Relaxed point defects in ZrTi4N6 (Cmcm)

Each is one defect in a periodic cell, named by the atoms that it adds and removes. Nearby atoms may have rearranged, and its site needn't be the most stable one. Unless it was free, the lattice is the bulk crystal's, which may come from another functional.

One interstitial F atom (FN60Ti40Zr10), relaxed in PBEsol with the lattice free:
111
Lattice="0 -0.1156 -15.2566 7.3867 -4.7983 15.2189 -7.3867 -4.7983 15.219" pbc="T T T"
Ti -0.032 -1.218 -9.793
Ti 1.498 -1.32 -6.948
Ti -1.491 -1.292 -6.799
N -0.013 -2.665 -6.392
N 2.956 -2.652 -6.348
N -2.868 -2.427 -5.933
N -1.424 -3.056 -3.767
N 1.479 -3.035 -3.821
N 4.434 -3.035 -3.821
Zr 0.016 -1.428 -3.781
N -4.43 -3.038 -3.719
Ti -1.469 -3.934 -1.978
Ti 1.485 -3.941 -1.982
Ti 4.428 -3.941 -1.982
Ti -4.43 -3.959 -1.948
N -2.949 -2.637 -1.318
N 0.006 -2.638 -1.322
N 2.956 -2.637 -1.335
Ti -1.476 -1.338 -0.699
Ti 1.482 -1.34 -0.698
N 1.48 -4.906 -0.058
N 4.433 -4.906 -0.058
N 0.002 -0.001 -0.008
Ti -2.953 -3.574 0.637
Ti 0.005 -3.573 0.632
Ti 2.956 -3.566 0.633
N -1.47 -2.272 1.257
N 1.478 -2.274 1.265
Ti 0.006 -0.975 1.915
N -5.908 -4.528 2.416
N -2.952 -4.528 2.416
N 0.002 -4.524 2.421
N 2.956 -4.527 2.428
N 5.91 -4.524 2.421
Zr -1.461 -3.476 3.7
Zr 1.48 -3.465 3.737
Zr 4.433 -3.465 3.737
Zr -4.43 -3.379 3.701
N 0.001 -1.865 3.749
N -5.942 -4.598 5
N -2.919 -4.598 5
N 2.956 -4.552 5.098
N 0.001 -4.544 5.093
N 5.912 -4.544 5.093
Ti -4.43 -6.038 5.443
Ti -1.442 -6.016 5.426
Ti 1.493 -6.023 5.379
Ti 4.42 -6.023 5.379
N -1.52 -2.293 6.274
N 1.458 -2.321 6.256
Ti -2.956 -3.694 6.63
Ti 2.956 -3.653 6.824
Ti -0.024 -3.612 6.829
N -4.43 -5.147 7.299
N -7.35 -4.853 7.558
N -1.511 -4.853 7.558
N 1.486 -4.887 7.612
N 4.426 -4.887 7.612
F -4.43 -3.025 7.906
Ti -2.972 -6.118 8.271
Ti 0.017 -6.09 8.42
Ti 2.956 -6.012 8.537
N -1.461 -7.463 8.827
N 1.394 -7.226 9.286
Ti 1.461 -3.691 9.731
Ti 4.452 -3.691 9.731
Ti -1.506 -3.694 9.76
Ti -4.43 -3.653 9.867
N -5.887 -5.154 10.029
N -2.974 -5.154 10.029
N -0.048 -5.125 10.098
N 5.961 -5.125 10.098
N 2.956 -5.088 10.151
Zr 1.451 -6.266 11.426
Zr 4.462 -6.266 11.426
Zr -4.43 -6.24 11.404
Zr -1.49 -6.226 11.438
N -0.05 -7.855 11.452
N -5.904 -5.183 12.729
N -2.957 -5.183 12.729
N -0.001 -5.18 12.735
N 2.956 -5.181 12.733
N 5.914 -5.18 12.735
Ti -0.004 -8.733 13.24
N -1.48 -7.436 13.897
N 1.475 -7.435 13.9
Ti -2.956 -6.138 14.521
Ti 0.002 -6.136 14.52
Ti 2.956 -6.128 14.516
N -4.43 -4.801 15.213
N -1.476 -4.799 15.211
Ti -1.479 -8.371 15.851
Ti 1.479 -8.372 15.856
N -2.952 -7.072 16.484
N -0.004 -7.07 16.476
N 2.956 -7.078 16.491
Ti -1.48 -5.773 17.134
Ti 1.476 -5.757 17.12
Ti 4.437 -5.757 17.12
Ti -4.43 -5.776 17.165
Zr -0.013 -8.274 18.919
N -4.43 -6.694 18.94
N 1.421 -6.633 18.911
N 4.492 -6.633 18.911
N -1.475 -6.663 18.968
N 2.956 -7.215 21.008
N -2.932 -7.119 21.475
N 0.046 -7.091 21.492
Ti 1.482 -8.492 21.849
Ti -1.45 -8.411 22.048
Ti 0.032 -8.492 24.979
